Relaxed structures from a DFT study of F on O's site next to a vacancy of O in HfO2 (P21/c)

They can include metastable forms and reference structures, such as a clean host or a free molecule. Learned potentials proposed many of the starting structures, and made any amorphous part.

A periodic cell (FHf48O94, charge +1), relaxed in r2SCAN:
143
Lattice="-4.2421 10.3633 -5.2226 4.2421 10.3633 5.2226 11.0983 -5.1817 -5.2226" pbc="T T T"
Hf 7.725 7.607 -8.992
O 6.284 6.431 -7.916
O 6.646 3.901 -7.714
O 6.697 9.086 -7.726
O 8.471 1.748 -7.005
O 3.391 6.897 -7.029
F 8.537 6.906 -6.977
Hf 5.065 2.783 -6.751
Hf -0.007 8.002 -6.745
Hf 5.096 7.991 -6.744
Hf 7.304 0.216 -6.311
Hf 7.234 5.304 -6.263
Hf 2.199 5.398 -6.316
Hf 2.196 10.577 -6.306
Hf 7.321 10.572 -6.312
O 9.038 4.377 -6.076
O 9.04 -0.847 -6.047
O 3.927 4.314 -6.027
O 9.031 9.45 -6.025
O -1.192 9.513 -6.024
O 3.926 9.499 -6.042
O 10.849 -3.833 -5.335
O 5.735 1.345 -5.324
O 10.851 1.35 -5.337
O 0.63 6.522 -5.341
O 5.727 6.509 -5.329
O 0.621 11.698 -5.312
O 5.744 11.694 -5.34
O 10.856 11.687 -5.334
O 6.242 3.859 -5.107
O 1.118 9.036 -5.113
O 6.233 9.022 -5.114
O 8.073 6.088 -4.465
O 8.039 0.852 -4.399
O 2.926 6.044 -4.405
O -2.197 11.231 -4.363
O 2.94 11.226 -4.411
O 8.055 11.225 -4.419
Hf 9.762 -0.204 -4.14
Hf 4.631 4.968 -4.115
Hf 9.765 4.969 -4.136
Hf 4.663 10.144 -4.134
Hf 9.764 10.14 -4.13
Hf -0.464 10.152 -4.126
Hf 9.775 15.322 -4.13
Hf 6.868 2.364 -3.681
Hf 11.982 2.381 -3.699
Hf 1.757 7.569 -3.701
Hf 6.869 7.557 -3.693
Hf 12.001 7.554 -3.71
Hf 1.779 12.733 -3.701
Hf 6.867 12.734 -3.709
Hf 11.984 12.73 -3.695
O 8.626 -1.744 -3.431
O 3.48 3.449 -3.412
O 8.597 3.455 -3.44
O -1.634 8.628 -3.432
O 3.485 8.638 -3.425
O 8.583 8.651 -3.409
O -1.624 13.794 -3.393
O 3.49 13.817 -3.432
O 8.593 13.814 -3.427
O 10.422 6.442 -2.783
O 10.416 1.247 -2.724
O 5.296 1.251 -2.707
O 5.301 6.435 -2.719
O 0.183 6.45 -2.725
O 0.165 11.632 -2.674
O 5.298 11.617 -2.726
O 10.407 11.61 -2.72
O 5.312 16.806 -2.731
O 5.81 -1.257 -2.501
O 0.687 3.937 -2.503
O 5.791 3.921 -2.495
O 10.908 3.922 -2.497
O 0.674 9.116 -2.509
O 5.795 9.105 -2.497
O 10.908 9.11 -2.504
O 0.708 14.308 -2.489
O 5.799 14.289 -2.503
O 2.489 1.731 -1.78
O 7.614 1.728 -1.798
O 12.732 1.714 -1.805
O 2.498 6.915 -1.801
O 7.625 6.89 -1.814
O 12.728 6.907 -1.795
O 2.497 12.101 -1.798
O 7.603 12.079 -1.808
O 2.506 17.293 -1.793
Hf -0.899 2.812 -1.543
Hf 4.218 2.804 -1.511
Hf 9.34 2.807 -1.521
Hf -0.894 8 -1.533
Hf 4.218 7.995 -1.519
Hf 9.337 7.994 -1.53
Hf -0.754 13.23 -1.5
Hf 4.23 13.172 -1.524
Hf 1.322 0.212 -1.082
Hf 1.326 5.415 -1.098
Hf 6.437 5.397 -1.084
Hf 11.564 5.394 -1.096
Hf 1.316 10.597 -1.087
Hf 6.431 10.573 -1.082
Hf 1.36 15.796 -1.083
O 3.041 4.318 -0.803
O 8.162 4.315 -0.815
O 13.282 4.314 -0.804
O 3.048 9.497 -0.801
O 8.16 9.492 -0.805
O 3.064 14.694 -0.82
O 4.862 6.516 -0.109
O 9.997 6.513 -0.132
O 4.86 11.697 -0.111
O 5.354 3.846 0.122
O 10.475 3.845 0.108
O 0.246 3.853 0.097
O 5.362 9.03 0.117
O 10.477 9.03 0.11
O 0.225 9.058 0.107
O 0.255 14.181 0.104
O 5.369 14.207 0.109
O 0.245 19.39 0.122
O 2.055 6.042 0.814
O 12.305 6.043 0.815
O 7.183 6.053 0.811
O 2.035 11.214 0.816
O 7.178 11.23 0.813
O 2.065 16.401 0.823
Hf 3.776 4.97 1.086
Hf 8.905 4.968 1.082
Hf 3.776 10.144 1.088
Hf 8.899 10.145 1.09
Hf 3.804 15.331 1.086
Hf 6.004 7.561 1.52
Hf 11.125 7.554 1.515
Hf 5.998 12.733 1.527
O 2.607 8.635 1.805
O 7.728 8.643 1.807
O 2.634 13.81 1.782
O 4.437 6.44 2.499
O 4.427 11.619 2.5
O 4.92 9.11 2.729
Hf 3.353 7.983 3.7

A periodic cell (FHf48O94, net moment 1 μB), relaxed in r2SCAN:
143
Lattice="-4.2421 10.3633 -5.2226 4.2421 10.3633 5.2226 11.0983 -5.1817 -5.2226" pbc="T T T"
Hf 7.734 7.569 -8.904
O 6.166 6.424 -7.943
O 6.673 3.92 -7.723
O 6.627 9.096 -7.719
O 8.484 1.726 -7.022
O 3.364 6.893 -7.031
O 8.468 6.92 -7.007
Hf 5.087 2.796 -6.749
Hf -0.017 7.994 -6.743
Hf 5.078 7.982 -6.744
Hf 7.31 0.21 -6.307
Hf 2.192 5.394 -6.312
Hf 7.302 5.393 -6.309
Hf 2.204 10.586 -6.312
Hf 7.165 10.588 -6.2
O 9.038 -0.867 -6.029
O 3.92 4.311 -6.036
O 9.04 4.329 -6.04
O -1.185 9.518 -6.037
O 3.906 9.482 -6.028
O 9.022 9.531 -6.028
O 10.851 -3.84 -5.335
O 5.748 1.331 -5.331
O 10.847 1.35 -5.332
O 0.62 6.514 -5.334
O 5.731 6.509 -5.332
O 10.846 6.528 -5.332
O 0.624 11.704 -5.333
O 10.848 11.727 -5.339
O 6.238 3.841 -5.108
O 1.117 9.027 -5.106
O 6.227 9.007 -5.102
O 8.061 0.858 -4.408
O 2.928 6.03 -4.407
O 8.037 6.031 -4.396
O -2.176 11.242 -4.401
O 2.934 11.234 -4.406
O 8.027 11.213 -4.398
Hf 9.776 -0.228 -4.117
Hf 4.661 4.96 -4.138
Hf 9.757 4.967 -4.128
Hf 9.753 10.139 -4.144
Hf -0.45 10.154 -4.132
Hf 4.647 10.157 -4.123
Hf 9.772 15.323 -4.129
Hf 11.96 2.418 -3.762
Hf 6.869 12.745 -3.751
Hf 6.906 2.374 -3.685
Hf 6.863 7.548 -3.689
Hf 1.762 7.552 -3.699
Hf 11.98 7.557 -3.699
Hf 1.75 12.744 -3.696
Hf 11.986 12.732 -3.691
O 8.581 -1.732 -3.428
O 8.647 3.427 -3.426
O 3.488 3.456 -3.42
O -1.63 8.637 -3.43
O 3.492 8.597 -3.428
O 8.592 8.63 -3.419
O -1.639 13.829 -3.418
O 3.462 13.833 -3.411
O 8.614 13.81 -3.432
O 5.302 11.641 -2.775
O 5.312 1.263 -2.719
O 10.485 1.256 -2.7
O 0.182 6.436 -2.72
O 5.3 6.429 -2.718
O 10.415 6.422 -2.717
O 0.184 11.629 -2.722
O 10.418 11.609 -2.725
O 5.291 16.81 -2.723
O 5.795 -1.253 -2.499
O 0.681 3.929 -2.496
O 5.808 3.921 -2.498
O 10.964 3.903 -2.495
O 0.679 9.116 -2.5
O 5.792 9.112 -2.49
O 10.908 9.096 -2.496
O 0.671 14.305 -2.498
O 5.786 14.3 -2.498
O 2.506 1.75 -1.797
O 7.648 1.704 -1.797
F 12.837 1.678 -1.814
O 2.486 6.913 -1.783
O 7.613 6.908 -1.793
O 12.734 6.891 -1.803
O 2.502 12.093 -1.801
O 7.619 12.076 -1.804
O 2.49 17.287 -1.792
Hf -0.892 2.809 -1.524
Hf 4.235 2.819 -1.521
Hf 9.404 2.767 -1.479
Hf -0.899 7.994 -1.538
Hf 4.219 7.983 -1.521
Hf 9.334 7.988 -1.518
Hf -0.921 13.204 -1.512
Hf 4.227 13.178 -1.533
Hf 1.352 0.257 -1.078
Hf 1.321 5.398 -1.083
Hf 6.455 5.385 -1.086
Hf 11.557 5.393 -1.087
Hf 1.318 10.601 -1.098
Hf 6.45 10.586 -1.1
Hf 1.328 15.762 -1.085
O 3.047 4.329 -0.805
O 8.17 4.308 -0.809
O 13.271 4.265 -0.806
O 3.037 9.497 -0.811
O 8.161 9.495 -0.804
O 3.048 14.685 -0.812
O 4.866 6.513 -0.11
O 9.986 6.518 -0.113
O 4.868 11.692 -0.132
O 0.249 3.856 0.118
O 5.354 3.852 0.115
O 10.441 3.86 0.125
O 0.248 9.033 0.102
O 5.351 9.027 0.118
O 10.473 9.029 0.113
O 0.249 14.221 0.115
O 5.354 14.205 0.114
O 0.273 19.411 0.107
O 12.295 6.036 0.805
O 2.052 6.063 0.838
O 7.175 6.05 0.812
O 2.06 11.228 0.807
O 7.177 11.228 0.815
O 2.058 16.404 0.818
Hf 3.781 4.978 1.091
Hf 8.889 4.961 1.093
Hf 3.78 10.152 1.075
Hf 8.907 10.153 1.092
Hf 3.786 15.328 1.09
Hf 11.108 7.55 1.52
Hf 6.017 7.555 1.51
Hf 6.007 12.74 1.516
O 2.614 8.627 1.829
O 7.729 8.64 1.8
O 2.61 13.815 1.8
O 4.429 6.461 2.501
O 4.437 11.625 2.49
O 4.947 9.132 2.73
Hf 3.473 8.054 3.711

A periodic cell (FHf48O94, charge -1), relaxed in r2SCAN:
143
Lattice="-4.2421 10.3633 -5.2226 4.2421 10.3633 5.2226 11.0983 -5.1817 -5.2226" pbc="T T T"
Hf 7.717 7.597 -8.978
O 6.237 6.442 -7.942
O 6.623 3.916 -7.721
O 6.741 9.085 -7.721
F 8.627 6.841 -7.061
O 8.467 1.735 -7.004
O 3.41 6.871 -7.02
Hf 5.084 2.812 -6.737
Hf 5.208 7.911 -6.659
Hf -0.005 7.999 -6.744
Hf 7.3 0.208 -6.307
Hf 2.207 5.407 -6.309
Hf 2.226 10.56 -6.306
Hf 7.306 10.573 -6.308
Hf 7.137 5.46 -6.155
O 9.042 -0.854 -6.04
O 3.882 4.28 -6.019
O 9.029 4.349 -6.021
O -1.195 9.508 -6.03
O 3.924 9.48 -6.018
O 9.035 9.456 -6.036
O 10.852 -3.832 -5.336
O 5.727 1.315 -5.336
O 10.846 1.347 -5.329
O 0.616 6.523 -5.33
O 10.848 6.549 -5.337
O 0.622 11.693 -5.336
O 5.743 11.719 -5.332
O 10.851 11.71 -5.335
O 6.229 3.802 -5.102
O 1.11 9.031 -5.106
O 6.193 9.11 -5.087
O 8.033 0.842 -4.395
O 2.923 6.046 -4.395
O 8.02 5.992 -4.356
O -2.186 11.244 -4.392
O 2.929 11.241 -4.411
O 8.06 11.228 -4.42
Hf 9.754 -0.225 -4.118
Hf 4.656 4.987 -4.125
Hf 9.749 4.95 -4.147
Hf 4.64 10.143 -4.123
Hf 9.771 10.143 -4.129
Hf -0.461 10.161 -4.132
Hf 9.785 15.317 -4.105
Hf 6.864 7.572 -3.81
Hf 6.859 2.365 -3.693
Hf 11.978 2.373 -3.697
Hf 1.745 7.56 -3.692
Hf 11.983 7.55 -3.69
Hf 1.772 12.741 -3.715
Hf 6.867 12.735 -3.701
Hf 11.97 12.76 -3.673
O 8.656 -1.759 -3.423
O 3.5 3.39 -3.435
O 8.596 3.431 -3.416
O -1.639 8.647 -3.417
O 8.621 8.624 -3.445
O 3.444 8.656 -3.401
O -1.62 13.807 -3.4
O 3.484 13.828 -3.42
O 8.574 13.823 -3.419
O 5.3 6.473 -2.781
O 5.301 1.244 -2.72
O 10.415 1.236 -2.713
O 0.183 6.443 -2.719
O 10.425 6.426 -2.724
O 0.193 11.643 -2.724
O 5.291 11.64 -2.722
O 10.408 11.604 -2.72
O 5.308 16.81 -2.719
O 5.807 -1.262 -2.497
O 0.681 3.933 -2.499
O 5.795 3.935 -2.489
O 10.91 3.911 -2.493
O 0.668 9.124 -2.496
O 5.774 9.128 -2.499
O 10.917 9.1 -2.501
O 0.706 14.316 -2.492
O 5.791 14.295 -2.498
O 2.485 1.732 -1.781
O 7.613 1.723 -1.79
O 12.735 1.713 -1.804
O 2.498 6.913 -1.795
O 7.628 6.888 -1.805
O 12.73 6.907 -1.8
O 2.49 12.107 -1.79
O 7.611 12.069 -1.811
O 2.505 17.295 -1.797
Hf -0.895 2.812 -1.537
Hf 4.221 2.801 -1.526
Hf 9.331 2.808 -1.516
Hf -0.928 8.031 -1.504
Hf 4.231 7.996 -1.538
Hf 9.322 7.969 -1.533
Hf -0.773 13.237 -1.514
Hf 4.226 13.177 -1.52
Hf 1.322 0.216 -1.084
Hf 1.315 5.421 -1.096
Hf 6.456 5.414 -1.111
Hf 11.553 5.393 -1.082
Hf 1.326 10.581 -1.084
Hf 6.436 10.576 -1.095
Hf 1.349 15.804 -1.075
O 3.039 4.317 -0.817
O 8.161 4.312 -0.801
O 13.283 4.314 -0.805
O 3.05 9.507 -0.811
O 8.161 9.488 -0.817
O 3.053 14.701 -0.813
O 4.869 6.51 -0.135
O 9.992 6.512 -0.108
O 4.863 11.693 -0.115
O 5.352 3.845 0.117
O 0.249 3.851 0.101
O 10.477 3.858 0.116
O 0.264 9.035 0.116
O 5.354 9.02 0.114
O 10.482 9.019 0.116
O 0.274 14.232 0.109
O 5.35 14.204 0.12
O 0.254 19.404 0.117
O 2.062 6.045 0.808
O 7.177 6.048 0.814
O 12.307 6.04 0.811
O 2.06 11.224 0.818
O 7.166 11.2 0.816
O 2.063 16.426 0.824
Hf 3.783 4.968 1.071
Hf 8.91 4.976 1.093
Hf 3.787 10.146 1.088
Hf 8.907 10.138 1.082
Hf 3.79 15.336 1.092
Hf 6.007 7.557 1.515
Hf 11.166 7.555 1.549
Hf 6.011 12.733 1.522
O 2.611 8.634 1.798
O 7.73 8.635 1.802
O 2.612 13.818 1.793
O 4.438 6.443 2.488
O 4.424 11.616 2.501
O 4.924 9.109 2.725
Hf 3.348 7.993 3.699
